Relaxed surfaces of Hg3BeS4 (I-42m)

Miller indices refer to the conventional cell with roughly a = 5.7 Å, c = 11.3 Å. A slab's termination, or an adsorbate's site, needn't be the most stable one. Unless it was free, the lattice is the bulk crystal's, which may come from another functional.

A (001) slab with N added as an adsorbate (2 Be, 6 Hg, 1 N and 8 S atoms, net moment 1 μB), relaxed in RPBE with the first 11 atoms held:
17
Lattice="5.7787 0 0 0 5.7787 0 0 0 25.5796" pbc="T T F"
Hg 0 2.889 6.952
S 1.395 1.032 7.338
S 4.384 4.747 7.338
Hg 2.889 2.889 8.637
Be 0 0 8.67
S 4.557 1.267 9.938
S 1.222 4.512 9.938
Hg 2.889 0 11.484
Hg 0 2.889 11.596
S 1.667 1.622 13.142
S 4.111 4.156 13.142
Hg 5.365 0.352 14.161
Be 2.821 2.888 14.571
N 1.742 3.55 15.557
S 4.34 1.993 15.773
Hg 2.801 0.438 16.923
S 1.302 4.25 16.877

A (001) slab with N added as an adsorbate (2 Be, 6 Hg, 1 N and 8 S atoms, net moment 1 μB), relaxed in RPBE with the first 11 atoms held:
17
Lattice="5.7787 0 0 0 5.7787 0 0 0 25.5796" pbc="T T F"
Hg 0 2.889 6.952
S 1.395 1.032 7.338
S 4.384 4.747 7.338
Hg 2.889 2.889 8.637
Be 0 0 8.67
S 4.557 1.267 9.938
S 1.222 4.512 9.938
Hg 2.889 0 11.484
Hg 0 2.889 11.596
S 1.667 1.622 13.142
S 4.111 4.156 13.142
Hg 5.378 0.251 14.436
Be 2.934 2.89 14.396
S 1.23 3.423 15.581
S 4.178 1.98 15.85
N 0.87 4.852 16.327
Hg 2.449 0.427 16.366

A (001) slab (2 Be, 6 Hg and 8 S atoms), relaxed in RPBE with the first 11 atoms held:
16
Lattice="5.7787 0 0 0 5.7787 0 0 0 25.5796" pbc="T T F"
Hg 0 2.889 6.952
S 1.395 1.032 7.338
S 4.384 4.747 7.338
Hg 2.889 2.889 8.637
Be 0 0 8.67
S 4.557 1.267 9.938
S 1.222 4.512 9.938
Hg 2.889 0 11.484
Hg 0 2.889 11.596
S 1.667 1.622 13.142
S 4.111 4.156 13.142
Be 2.882 2.895 14.412
Hg 5.767 0.011 14.456
S 4.276 1.862 15.75
S 1.488 3.926 15.74
Hg 2.885 0.001 16.128
